Relaxed structures from a DFT study of gaseous B(SMe)3; name: tris(methanethiolato)borane

They can include metastable forms and fragments. An ion may have rearranged or come apart. Learned potentials proposed many of the starting structures.

The neutral form of B(SMe)3 (1 B, 3 C, 9 H and 3 S atoms, singlet), relaxed in ωB97X-D3(BJ):
16
pbc="F F F"
B 0 -0.001 0.002
C -0.869 2.163 1.602
S 0.623 1.416 0.911
H -1.555 2.478 0.803
H -1.383 1.463 2.273
H -0.551 3.045 2.173
C -1.885 -1.83 -1.049
S -1.762 -0.346 -0.028
H -1.504 -1.641 -2.061
H -1.331 -2.663 -0.596
H -2.949 -2.093 -1.106
C 2.754 -0.332 -0.554
S 1.14 -1.076 -0.876
H 3.5 -0.95 -1.071
H 2.973 -0.324 0.522
H 2.798 0.692 -0.946

The cation of B(SMe)3 (1 B, 3 C, 9 H and 3 S atoms, charge +1, doublet), relaxed in ωB97X-D3(BJ):
16
pbc="F F F"
B 0.085 0.011 0.002
C -0.917 2.173 1.62
S 0.582 1.433 0.927
H -1.596 2.515 0.828
H -1.423 1.483 2.308
H -0.574 3.046 2.189
C -1.906 -1.837 -1.057
S -1.723 -0.382 -0.053
H -1.508 -1.633 -2.064
H -1.331 -2.66 -0.606
H -2.975 -2.082 -1.1
C 2.785 -0.348 -0.569
S 1.163 -1.072 -0.877
H 3.518 -0.976 -1.09
H 2.997 -0.345 0.509
H 2.822 0.675 -0.966

The anion of B(SMe)3 (1 B, 3 C, 9 H and 3 S atoms, charge -1, doublet), relaxed in ωB97X-D3(BJ):
16
pbc="F F F"
B 0.522 -0.009 0.263
C 0.343 2.18 2.097
S 1.226 1.677 0.602
H -0.744 2.162 1.935
H 0.582 1.502 2.932
H 0.654 3.204 2.36
C -1.679 -1.805 0.387
S -1.342 -0.055 0.102
H -1.05 -2.419 -0.275
H -1.463 -2.081 1.431
H -2.741 -2.003 0.17
C 1.108 -0.416 -2.526
S 1.516 -1.075 -0.876
H 1.521 -1.09 -3.294
H 1.532 0.59 -2.664
H 0.015 -0.359 -2.641

The neutral form of B(SMe)2 (1 B, 2 C, 6 H and 2 S atoms, doublet), relaxed in ωB97X-D3(BJ):
11
pbc="F F F"
B -0.931 0.222 -0.362
C 1.214 0.517 -2.149
S -0.595 0.692 -2.013
H 1.493 0.8 -3.164
H 1.708 1.177 -1.437
H 1.505 -0.516 -1.963
C -0.979 -0.6 2.328
S 0.138 -0.309 0.924
H -1.49 0.322 2.598
H -1.703 -1.373 2.078
H -0.361 -0.933 3.162

The cation of B(SMe)2 (1 B, 2 C, 6 H and 2 S atoms, charge +1, singlet), relaxed in ωB97X-D3(BJ):
11
pbc="F F F"
B -0.011 -0.891 0.418
C 2.439 0.067 -0.34
S 1.515 -0.631 1.089
H 3.466 0.139 0.014
H 2.051 1.054 -0.577
H 2.379 -0.612 -1.187
C -2.439 0.322 0.153
S -1.538 -1.244 -0.2
H -2.751 0.721 -0.81
H -3.301 0.044 0.757
H -1.81 1.031 0.683

The anion of B(SMe)2 (1 B, 2 C, 6 H and 2 S atoms, charge -1, singlet), relaxed in ωB97X-D3(BJ):
11
pbc="F F F"
B -0.001 0.012 0.007
C 2.832 0.312 0.126
S 1.55 -0.824 -0.474
H 3.485 -0.195 0.843
H 2.324 1.147 0.611
H 3.439 0.679 -0.707
C -2.848 -0.157 -0.042
S -1.364 -1.065 -0.559
H -3.436 0.145 -0.913
H -3.468 -0.783 0.606
H -2.513 0.728 0.502
